Relaxed structures: P21/m Ir4Si5(001) on P-6m2 NbN(10-10)

4 cells of Ir4Si5(001) on 10 of NbN(10-10), with [100] along [1-210]; the film is strained by +0.1% and −0.6% in the plane and +0.3% along its normal. The learned potential PET-MAD placed the film on the substrate, for up to three pairs of terminations. DFT then relaxed up to 6 Å on each side of the interface, with the rest of the substrate held and the rest of the film rigid, and the same atoms of each slab alone.

The interface (32 Ir, 50 N, 50 Nb and 40 Si atoms), relaxed in r2SCAN+rVV10:
172
Lattice="0 5.8961 0 -14.3638 0 0 0 0 38.4" pbc="T T F"
Nb -11.491 2.946 7.407
Nb -8.619 2.946 7.407
Nb -5.746 2.946 7.407
Nb -2.873 2.946 7.407
Nb 0 2.946 7.407
Nb -11.491 5.895 7.407
Nb -8.619 5.895 7.407
Nb -5.746 5.895 7.407
Nb -2.873 5.895 7.407
Nb 0 5.895 7.407
N -12.93 1.471 8.249
N -10.057 1.471 8.249
N -7.184 1.471 8.249
N -4.311 1.471 8.249
N -1.439 1.471 8.249
N -12.93 4.419 8.249
N -10.057 4.419 8.249
N -7.184 4.419 8.249
N -4.311 4.419 8.249
N -1.439 4.419 8.249
Nb -11.492 1.473 9.933
Nb -8.619 1.473 9.933
Nb -5.747 1.473 9.933
Nb -2.874 1.473 9.933
Nb -0.001 1.473 9.933
Nb -11.492 4.421 9.933
Nb -8.619 4.421 9.933
Nb -5.747 4.421 9.933
Nb -2.874 4.421 9.933
Nb -0.001 4.421 9.933
N -12.93 2.947 10.794
N -10.057 2.947 10.794
N -7.185 2.947 10.794
N -4.312 2.947 10.794
N -1.439 2.947 10.794
N -12.93 5.895 10.794
N -10.057 5.895 10.794
N -7.185 5.895 10.794
N -4.312 5.895 10.794
N -1.439 5.895 10.794
Nb -11.491 0 12.498
Nb -8.618 0 12.498
Nb -5.745 0 12.498
Nb -2.873 0 12.498
Nb 0 0 12.498
Nb -11.491 2.948 12.498
Nb -8.618 2.948 12.498
Nb -5.745 2.948 12.498
Nb -2.873 2.948 12.498
Nb 0 2.948 12.498
N -12.927 1.474 13.349
N -10.055 1.474 13.349
N -7.182 1.474 13.349
N -4.309 1.474 13.349
N -1.436 1.474 13.349
N -12.927 4.422 13.349
N -10.055 4.422 13.349
N -7.182 4.422 13.349
N -4.309 4.422 13.349
N -1.436 4.422 13.349
Nb -14.362 1.477 15.036
Nb -8.618 1.475 15.03
Nb -2.874 1.477 15.036
Nb -14.36 4.422 15.042
Nb -8.618 4.418 15.032
Nb -2.876 4.422 15.042
Nb -11.493 1.475 15.062
Nb -5.743 1.475 15.062
Nb -11.491 4.419 15.063
Nb -5.745 4.42 15.063
N -12.918 0.008 15.917
N -10.064 0.005 15.89
N -7.172 0.005 15.89
N -4.319 0.008 15.917
N -1.436 0 15.86
N -12.924 2.944 15.93
N -10.065 2.935 15.906
N -7.171 2.935 15.906
N -4.313 2.944 15.93
N -1.436 2.954 15.877
Nb -8.618 0.028 17.533
Nb -11.48 0.015 17.629
Nb -5.757 0.015 17.63
Nb -2.858 0.04 17.566
Nb -0.014 0.04 17.566
Nb -8.618 2.939 17.562
Nb -2.857 2.926 17.588
Nb -0.016 2.926 17.588
Nb -11.478 2.946 17.66
Nb -5.758 2.945 17.66
N -1.436 1.448 18.144
N -1.436 4.45 18.206
N -12.881 4.441 18.296
N -9.939 4.407 18.257
N -7.297 4.407 18.257
N -4.355 4.441 18.296
N -13.053 1.485 18.448
N -10.07 1.478 18.428
N -7.167 1.478 18.428
N -4.184 1.485 18.447
Si -8.617 4.583 19.733
Si -1.436 4.631 19.921
Si -12.384 4.625 19.979
Si -4.851 4.625 19.98
Si -10.238 1.518 20.232
Si -6.998 1.518 20.232
Si -13.729 1.656 20.349
Si -3.507 1.656 20.349
Ir -11.863 2.826 21.274
Ir -5.373 2.826 21.273
Ir -1.437 2.837 21.306
Ir -8.618 2.897 21.312
Ir -10.421 5.293 21.311
Ir -6.815 5.293 21.312
Ir -14.096 5.322 21.35
Ir -3.14 5.322 21.35
Si -12.208 0.649 22.312
Si -5.028 0.649 22.313
Si -8.618 0.663 22.305
Si -1.435 0.749 22.391
Si -14.019 3.627 23.128
Si -3.216 3.627 23.128
Si -10.388 3.643 23.167
Si -6.847 3.643 23.167
Ir -12.199 2.344 24.037
Ir -5.036 2.344 24.037
Ir -8.618 2.326 24.058
Ir -1.435 2.349 24.098
Ir -14 5.884 24.076
Ir -10.406 5.876 24.072
Ir -6.83 5.876 24.073
Ir -3.236 5.884 24.076
Si -12.208 4.583 24.959
Si -8.618 4.586 24.975
Si -5.028 4.583 24.959
Si -1.436 4.599 24.968
Si -14.004 1.702 25.75
Si -10.413 1.702 25.75
Si -6.822 1.702 25.75
Si -3.231 1.702 25.75
Ir -12.21 2.999 26.821
Ir -8.619 2.999 26.821
Ir -5.028 2.999 26.821
Ir -1.437 2.999 26.821
Ir -14.004 5.313 26.864
Ir -10.413 5.313 26.864
Ir -6.822 5.313 26.864
Ir -3.232 5.313 26.864
Si -12.207 0.741 27.438
Si -8.616 0.741 27.438
Si -5.026 0.741 27.438
Si -1.435 0.741 27.438
Si -14.003 3.439 28.456
Si -10.412 3.439 28.456
Si -6.821 3.439 28.456
Si -3.231 3.439 28.456
Si -14.005 0.212 29.203
Si -10.414 0.212 29.203
Si -6.824 0.212 29.203
Si -3.233 0.212 29.203
Ir -12.211 1.752 29.553
Ir -8.62 1.752 29.553
Ir -5.029 1.752 29.553
Ir -1.438 1.752 29.553
Ir -14.005 4.257 30.62
Ir -10.414 4.257 30.62
Ir -6.823 4.257 30.62
Ir -3.232 4.257 30.62
Si -12.209 5.699 30.984
Si -8.618 5.699 30.984
Si -5.027 5.699 30.984
Si -1.436 5.699 30.984

The strained slab of P21/m Ir4Si5(001) alone (32 Ir and 40 Si atoms), relaxed in r2SCAN+rVV10:
72
Lattice="0 5.8961 0 -14.3638 0 0 0 0 25.6" pbc="T T F"
Si -12.212 4.715 7.268
Si -8.621 4.715 7.268
Si -5.03 4.715 7.268
Si -1.439 4.715 7.268
Si -14.007 1.631 8.073
Si -10.416 1.632 8.073
Si -6.825 1.632 8.073
Si -3.234 1.632 8.073
Ir -12.211 2.895 8.737
Ir -8.62 2.895 8.738
Ir -5.029 2.895 8.737
Ir -1.438 2.895 8.737
Ir -14.008 5.255 8.68
Ir -10.416 5.255 8.68
Ir -6.826 5.255 8.68
Ir -3.234 5.255 8.68
Si -12.212 0.661 9.78
Si -8.621 0.661 9.78
Si -5.03 0.661 9.78
Si -1.439 0.661 9.78
Si -14.007 3.634 10.547
Si -10.416 3.634 10.547
Si -6.825 3.634 10.547
Si -3.234 3.634 10.547
Ir -12.211 2.339 11.482
Ir -8.62 2.339 11.482
Ir -5.029 2.339 11.482
Ir -1.438 2.339 11.482
Ir -14.007 5.877 11.47
Ir -10.416 5.877 11.47
Ir -6.825 5.877 11.47
Ir -3.234 5.877 11.47
Si -12.211 4.584 12.385
Si -8.621 4.584 12.385
Si -5.03 4.584 12.385
Si -1.439 4.584 12.385
Si -14.007 1.697 13.161
Si -10.416 1.697 13.161
Si -6.825 1.697 13.161
Si -3.234 1.697 13.161
Ir -12.213 2.994 14.231
Ir -8.622 2.994 14.231
Ir -5.031 2.994 14.231
Ir -1.44 2.994 14.231
Ir -14.007 5.308 14.275
Ir -10.416 5.308 14.275
Ir -6.825 5.308 14.275
Ir -3.234 5.308 14.275
Si -12.21 0.736 14.849
Si -8.619 0.736 14.849
Si -5.028 0.736 14.849
Si -1.437 0.736 14.849
Si -14.006 3.434 15.866
Si -10.415 3.434 15.866
Si -6.824 3.434 15.866
Si -3.233 3.434 15.866
Si -14.008 0.207 16.613
Si -10.417 0.207 16.613
Si -6.826 0.207 16.613
Si -3.235 0.207 16.613
Ir -12.213 1.747 16.963
Ir -8.622 1.747 16.963
Ir -5.031 1.747 16.963
Ir -1.44 1.747 16.963
Ir -14.008 4.252 18.031
Ir -10.417 4.252 18.031
Ir -6.826 4.252 18.031
Ir -3.235 4.252 18.031
Si -12.211 5.694 18.395
Si -8.62 5.694 18.395
Si -5.029 5.694 18.395
Si -1.438 5.694 18.395

The interface (32 Ir, 50 N, 50 Nb and 40 Si atoms), relaxed in r2SCAN+rVV10:
172
Lattice="0 5.8961 0 -14.3638 0 0 0 0 38.4" pbc="T T F"
Nb -11.491 2.946 7.295
Nb -8.619 2.946 7.295
Nb -5.746 2.946 7.295
Nb -2.873 2.946 7.295
Nb 0 2.946 7.295
Nb -11.491 5.895 7.295
Nb -8.619 5.895 7.295
Nb -5.746 5.895 7.295
Nb -2.873 5.895 7.295
Nb 0 5.895 7.295
N -12.93 1.471 8.137
N -10.057 1.471 8.137
N -7.184 1.471 8.137
N -4.311 1.471 8.137
N -1.439 1.471 8.137
N -12.93 4.419 8.137
N -10.057 4.419 8.137
N -7.184 4.419 8.137
N -4.311 4.419 8.137
N -1.439 4.419 8.137
Nb -11.492 1.473 9.821
Nb -8.619 1.473 9.821
Nb -5.747 1.473 9.821
Nb -2.874 1.473 9.821
Nb -0.001 1.473 9.821
Nb -11.492 4.421 9.821
Nb -8.619 4.421 9.821
Nb -5.747 4.421 9.821
Nb -2.874 4.421 9.821
Nb -0.001 4.421 9.821
N -12.93 2.947 10.682
N -10.057 2.947 10.682
N -7.185 2.947 10.682
N -4.312 2.947 10.682
N -1.439 2.947 10.682
N -12.93 5.895 10.682
N -10.057 5.895 10.682
N -7.185 5.895 10.682
N -4.312 5.895 10.682
N -1.439 5.895 10.682
Nb -11.491 0 12.386
Nb -8.618 0 12.386
Nb -5.745 0 12.386
Nb -2.873 0 12.386
Nb 0 0 12.386
Nb -11.491 2.948 12.386
Nb -8.618 2.948 12.386
Nb -5.745 2.948 12.386
Nb -2.873 2.948 12.386
Nb 0 2.948 12.386
N -12.927 1.474 13.237
N -10.055 1.474 13.237
N -7.182 1.474 13.237
N -4.309 1.474 13.237
N -1.436 1.474 13.237
N -12.927 4.422 13.237
N -10.055 4.422 13.237
N -7.182 4.422 13.237
N -4.309 4.422 13.237
N -1.436 4.422 13.237
Nb -11.491 1.459 14.927
Nb -8.616 1.463 14.931
Nb -5.745 1.476 14.949
Nb -11.493 4.414 14.924
Nb -8.613 4.419 14.929
Nb -5.742 4.432 14.946
Nb -2.87 1.479 14.952
Nb 0 1.466 14.953
Nb -2.872 4.433 14.95
Nb -0.002 4.424 14.951
N -7.18 0.002 15.814
N -4.308 0.03 15.809
N -1.433 0.008 15.83
N -12.927 2.937 15.782
N -10.054 2.939 15.752
N -7.182 2.947 15.782
N -1.433 2.949 15.799
N -4.309 2.954 15.785
N -12.929 5.882 15.812
N -10.053 5.867 15.767
Nb -14.325 2.966 17.492
Nb -11.459 2.956 17.452
Nb -8.649 2.958 17.455
Nb -5.767 2.989 17.493
Nb -2.871 2.988 17.503
Nb -11.459 5.856 17.49
Nb -8.639 5.869 17.511
Nb -14.342 5.863 17.561
Nb -5.749 5.891 17.553
Nb -2.882 5.892 17.551
N -10.068 1.401 18.046
N -4.311 4.483 18.075
N -12.793 1.425 18.219
N -7.295 1.472 18.242
N -12.96 4.389 18.215
N -10.043 4.378 18.173
N -7.127 4.414 18.212
N -1.513 4.429 18.197
N -1.354 1.489 18.258
N -4.336 1.554 18.3
Si -11.905 1.773 19.832
Si -7.971 1.891 19.88
Si -0.938 1.995 19.917
Si -4.436 2.32 19.943
Ir -9.983 3.397 20.115
Ir -13.397 3.57 20.221
Ir -6.472 3.668 20.233
Ir -2.459 3.715 20.254
Ir -11.775 0.044 21.392
Ir -8.015 0.109 21.395
Ir -0.968 0.197 21.428
Ir -4.468 0.379 21.391
Si -9.921 1.599 21.658
Si -6.292 1.815 21.742
Si -13.509 1.73 21.768
Si -2.678 1.856 21.756
Si -9.895 4.235 22.352
Si -13.501 4.292 22.467
Si -6.293 4.338 22.488
Si -2.707 4.378 22.5
Si -11.683 1.115 23.473
Si -8.106 1.134 23.478
Si -4.504 1.175 23.528
Si -0.916 1.157 23.532
Ir -13.465 2.449 24.099
Ir -9.899 2.437 24.05
Ir -6.32 2.464 24.095
Ir -2.705 2.486 24.104
Ir -11.669 4.77 24.116
Ir -8.129 4.776 24.113
Ir -4.508 4.793 24.102
Ir -0.899 4.788 24.129
Si -13.483 0.188 25.202
Si -9.892 0.188 25.202
Si -6.301 0.188 25.202
Si -2.71 0.188 25.202
Si -11.688 3.206 25.966
Si -8.097 3.206 25.966
Si -4.506 3.206 25.966
Si -0.915 3.206 25.966
Ir -13.483 1.917 26.874
Ir -9.893 1.917 26.874
Ir -6.302 1.917 26.874
Ir -2.711 1.917 26.874
Ir -11.689 5.462 26.853
Ir -8.099 5.462 26.853
Ir -4.508 5.462 26.853
Ir -0.917 5.462 26.853
Si -13.483 4.168 27.793
Si -9.892 4.168 27.793
Si -6.301 4.168 27.793
Si -2.71 4.168 27.793
Si -11.687 1.263 28.575
Si -8.097 1.263 28.575
Si -4.505 1.263 28.575
Si -0.915 1.263 28.575
Ir -11.691 4.88 29.598
Ir -8.1 4.88 29.598
Ir -4.509 4.88 29.598
Ir -0.918 4.88 29.598
Ir -13.483 2.543 29.66
Ir -9.893 2.543 29.66
Ir -6.302 2.543 29.66
Ir -2.711 2.543 29.66
Si -13.484 0.269 30.256
Si -9.893 0.269 30.256
Si -6.303 0.269 30.256
Si -2.712 0.269 30.256
Si -11.689 3.111 31.146
Si -8.098 3.111 31.146
Si -4.507 3.111 31.146
Si -0.916 3.111 31.146

The strained slab of P21/m Ir4Si5(001) alone (32 Ir and 40 Si atoms), relaxed in r2SCAN+rVV10:
72
Lattice="0 5.8961 0 -14.3638 0 0 0 0 25.6" pbc="T T F"
Si -8.083 1.765 7.102
Si -0.901 1.765 7.101
Si -11.674 2.387 7.395
Si -4.492 2.387 7.394
Ir -13.737 3.468 7.624
Ir -9.612 3.468 7.624
Ir -6.554 3.468 7.624
Ir -2.43 3.468 7.624
Ir -11.674 0.256 8.679
Ir -4.493 0.256 8.679
Ir -8.083 5.871 8.691
Ir -0.901 5.871 8.691
Si -13.531 1.637 9.033
Si -9.817 1.637 9.033
Si -6.349 1.637 9.033
Si -2.635 1.637 9.033
Si -13.464 4.304 9.777
Si -9.884 4.304 9.777
Si -6.282 4.304 9.777
Si -2.702 4.304 9.777
Si -11.674 1.121 10.806
Si -8.083 1.077 10.795
Si -4.492 1.121 10.806
Si -0.901 1.077 10.795
Ir -13.482 2.417 11.37
Ir -9.866 2.417 11.37
Ir -6.3 2.417 11.37
Ir -2.684 2.417 11.37
Ir -11.674 4.742 11.395
Ir -8.083 4.741 11.434
Ir -4.492 4.742 11.395
Ir -0.901 4.741 11.434
Si -13.47 0.154 12.502
Si -9.879 0.154 12.502
Si -6.288 0.154 12.502
Si -2.697 0.154 12.502
Si -11.674 3.173 13.266
Si -8.083 3.173 13.266
Si -4.492 3.173 13.266
Si -0.901 3.173 13.266
Ir -13.47 1.884 14.175
Ir -9.879 1.884 14.175
Ir -6.288 1.884 14.175
Ir -2.697 1.884 14.175
Ir -11.676 5.428 14.154
Ir -8.085 5.428 14.154
Ir -4.494 5.428 14.154
Ir -0.903 5.428 14.154
Si -13.47 4.135 15.093
Si -9.879 4.135 15.093
Si -6.288 4.135 15.093
Si -2.697 4.135 15.093
Si -11.674 1.23 15.876
Si -8.083 1.23 15.876
Si -4.492 1.23 15.876
Si -0.901 1.23 15.876
Ir -11.678 4.846 16.898
Ir -8.087 4.846 16.898
Ir -4.496 4.846 16.898
Ir -0.905 4.846 16.898
Ir -13.47 2.509 16.961
Ir -9.879 2.509 16.961
Ir -6.288 2.509 16.961
Ir -2.697 2.509 16.961
Si -13.471 0.236 17.556
Si -9.88 0.236 17.556
Si -6.289 0.236 17.556
Si -2.698 0.236 17.556
Si -11.676 3.077 18.446
Si -8.085 3.077 18.446
Si -4.494 3.077 18.446
Si -0.903 3.077 18.446

The interface (32 Ir, 50 N, 50 Nb and 40 Si atoms), relaxed in r2SCAN+rVV10:
172
Lattice="0 5.8961 0 -14.3638 0 0 0 0 38.4" pbc="T T F"
Nb -11.491 2.946 7.57
Nb -8.619 2.946 7.57
Nb -5.746 2.946 7.57
Nb -2.873 2.946 7.57
Nb 0 2.946 7.57
Nb -11.491 5.895 7.57
Nb -8.619 5.895 7.57
Nb -5.746 5.895 7.57
Nb -2.873 5.895 7.57
Nb 0 5.895 7.57
N -12.93 1.471 8.412
N -10.057 1.471 8.412
N -7.184 1.471 8.412
N -4.311 1.471 8.412
N -1.439 1.471 8.412
N -12.93 4.419 8.412
N -10.057 4.419 8.412
N -7.184 4.419 8.412
N -4.311 4.419 8.412
N -1.439 4.419 8.412
Nb -11.492 1.473 10.096
Nb -8.619 1.473 10.096
Nb -5.747 1.473 10.096
Nb -2.874 1.473 10.096
Nb -0.001 1.473 10.096
Nb -11.492 4.421 10.096
Nb -8.619 4.421 10.096
Nb -5.747 4.421 10.096
Nb -2.874 4.421 10.096
Nb -0.001 4.421 10.096
N -12.93 2.947 10.957
N -10.057 2.947 10.957
N -7.185 2.947 10.957
N -4.312 2.947 10.957
N -1.439 2.947 10.957
N -12.93 5.895 10.957
N -10.057 5.895 10.957
N -7.185 5.895 10.957
N -4.312 5.895 10.957
N -1.439 5.895 10.957
Nb -11.491 0 12.661
Nb -8.618 0 12.661
Nb -5.745 0 12.661
Nb -2.873 0 12.661
Nb 0 0 12.661
Nb -11.491 2.948 12.661
Nb -8.618 2.948 12.661
Nb -5.745 2.948 12.661
Nb -2.873 2.948 12.661
Nb 0 2.948 12.661
N -12.927 1.474 13.512
N -10.055 1.474 13.512
N -7.182 1.474 13.512
N -4.309 1.474 13.512
N -1.436 1.474 13.512
N -12.927 4.422 13.512
N -10.055 4.422 13.512
N -7.182 4.422 13.512
N -4.309 4.422 13.512
N -1.436 4.422 13.512
Nb -11.494 1.481 15.189
Nb -8.615 1.481 15.189
Nb -5.744 1.479 15.23
Nb -2.873 1.478 15.213
Nb -0.001 1.479 15.23
Nb -11.496 4.424 15.194
Nb -8.613 4.424 15.194
Nb -5.742 4.414 15.232
Nb -2.873 4.411 15.22
Nb -0.003 4.414 15.232
N -10.055 0.011 16.006
N -10.055 2.95 16.009
N -12.931 0.015 16.059
N -7.178 0.015 16.059
N -4.313 0.01 16.066
N -1.432 0.01 16.067
N -12.936 2.935 16.093
N -7.173 2.935 16.093
N -4.31 2.923 16.107
N -1.435 2.923 16.107
Nb -11.456 2.932 17.741
Nb -8.653 2.932 17.741
Nb -11.451 5.894 17.716
Nb -8.659 5.894 17.716
Nb -2.873 5.894 17.731
Nb -2.873 2.922 17.818
Nb -14.335 5.883 17.779
Nb -5.775 5.883 17.779
Nb -14.343 2.946 17.875
Nb -5.767 2.946 17.875
N -10.055 1.53 18.308
N -10.055 4.419 18.253
N -12.954 4.428 18.357
N -7.156 4.428 18.357
N -4.214 4.412 18.356
N -1.532 4.412 18.357
N -4.366 1.422 18.726
N -1.38 1.422 18.726
N -12.776 1.48 18.677
N -7.334 1.48 18.677
Ir -2.873 4.674 20.116
Ir -10.056 4.843 20.227
Si -4.605 0.622 20.315
Si -1.142 0.622 20.315
Si -12.097 0.791 20.279
Si -8.014 0.792 20.279
Ir -13.638 4.764 20.272
Ir -6.473 4.764 20.272
Si -4.702 3.482 21.204
Si -1.045 3.483 21.204
Si -11.809 3.55 21.215
Si -8.302 3.551 21.214
Si -2.874 0.189 22.09
Si -10.055 0.338 22.085
Si -13.671 0.267 22.173
Si -6.44 0.267 22.173
Ir -11.875 1.639 22.596
Ir -8.236 1.639 22.595
Ir -4.626 1.582 22.595
Ir -1.121 1.582 22.595
Ir -13.663 3.93 22.899
Ir -6.448 3.93 22.899
Ir -2.874 3.889 22.852
Ir -10.056 3.97 22.875
Si -4.651 5.239 23.879
Si -1.097 5.239 23.879
Si -11.856 5.275 23.856
Si -8.256 5.275 23.856
Si -10.056 2.361 24.645
Si -2.874 2.345 24.656
Si -13.652 2.355 24.668
Si -6.46 2.355 24.668
Ir -11.852 1.078 25.53
Ir -8.261 1.078 25.53
Ir -4.67 1.078 25.53
Ir -1.079 1.078 25.53
Ir -13.647 4.613 25.549
Ir -10.056 4.613 25.549
Ir -6.466 4.613 25.549
Ir -2.875 4.613 25.549
Si -11.851 3.316 26.456
Si -8.26 3.316 26.456
Si -4.669 3.316 26.456
Si -1.078 3.316 26.456
Si -13.644 0.449 27.248
Si -10.053 0.449 27.248
Si -6.462 0.449 27.248
Si -2.871 0.449 27.248
Ir -11.85 1.733 28.274
Ir -8.259 1.733 28.274
Ir -4.668 1.733 28.274
Ir -1.077 1.733 28.274
Ir -13.644 4.018 28.306
Ir -10.053 4.018 28.306
Ir -6.463 4.018 28.306
Ir -2.872 4.018 28.306
Si -11.847 5.328 28.882
Si -8.256 5.328 28.882
Si -4.665 5.328 28.882
Si -1.074 5.328 28.882
Si -13.641 2.263 30.057
Si -10.05 2.263 30.057
Si -6.459 2.263 30.057
Si -2.868 2.263 30.057
Ir -11.85 0.496 30.841
Ir -8.259 0.496 30.841
Ir -4.668 0.496 30.841
Ir -1.077 0.496 30.841
Si -13.644 4.821 30.764
Si -10.053 4.821 30.764
Si -6.462 4.821 30.764
Si -2.871 4.821 30.764

The strained slab of P21/m Ir4Si5(001) alone (32 Ir and 40 Si atoms), relaxed in r2SCAN+rVV10:
72
Lattice="0 5.8961 0 -14.3638 0 0 0 0 24" pbc="T T F"
Si -8.266 0.928 6.719
Si -1.084 0.928 6.719
Ir -13.804 5.072 6.704
Ir -9.911 5.071 6.703
Ir -6.622 5.072 6.704
Ir -2.729 5.072 6.703
Si -11.857 0.507 6.802
Si -4.675 0.507 6.802
Si -8.266 3.351 7.433
Si -1.084 3.351 7.433
Si -11.857 3.622 7.618
Si -4.675 3.622 7.618
Si -13.694 0.339 8.636
Si -10.019 0.339 8.636
Si -6.513 0.339 8.636
Si -2.837 0.339 8.636
Ir -11.857 1.644 9.072
Ir -4.675 1.644 9.072
Ir -8.266 1.685 9.226
Ir -1.084 1.685 9.226
Ir -13.685 3.957 9.305
Ir -10.029 3.957 9.305
Ir -6.503 3.957 9.305
Ir -2.847 3.957 9.305
Si -11.857 5.256 10.292
Si -8.266 5.286 10.323
Si -4.675 5.256 10.292
Si -1.084 5.286 10.323
Si -13.644 2.386 11.102
Si -10.071 2.386 11.102
Si -6.462 2.386 11.102
Si -2.889 2.386 11.102
Ir -11.858 1.096 11.995
Ir -8.267 1.096 11.995
Ir -4.676 1.096 11.995
Ir -1.085 1.096 11.995
Ir -13.653 4.631 12.014
Ir -10.062 4.631 12.014
Ir -6.471 4.631 12.014
Ir -2.881 4.631 12.014
Si -11.857 3.334 12.92
Si -8.266 3.334 12.92
Si -4.675 3.334 12.92
Si -1.084 3.334 12.92
Si -13.65 0.467 13.713
Si -10.059 0.467 13.713
Si -6.468 0.467 13.713
Si -2.877 0.467 13.713
Ir -11.856 1.751 14.738
Ir -8.265 1.751 14.738
Ir -4.674 1.751 14.738
Ir -1.083 1.751 14.738
Ir -13.65 4.036 14.77
Ir -10.059 4.036 14.77
Ir -6.468 4.036 14.77
Ir -2.877 4.036 14.77
Si -11.853 5.346 15.346
Si -8.262 5.346 15.346
Si -4.671 5.346 15.346
Si -1.08 5.346 15.346
Si -13.646 2.281 16.521
Si -10.056 2.281 16.521
Si -6.465 2.281 16.521
Si -2.874 2.281 16.521
Si -13.65 4.839 17.229
Si -10.059 4.839 17.229
Si -6.468 4.839 17.229
Si -2.877 4.839 17.229
Ir -11.856 0.514 17.306
Ir -8.265 0.514 17.306
Ir -4.674 0.514 17.306
Ir -1.083 0.514 17.306
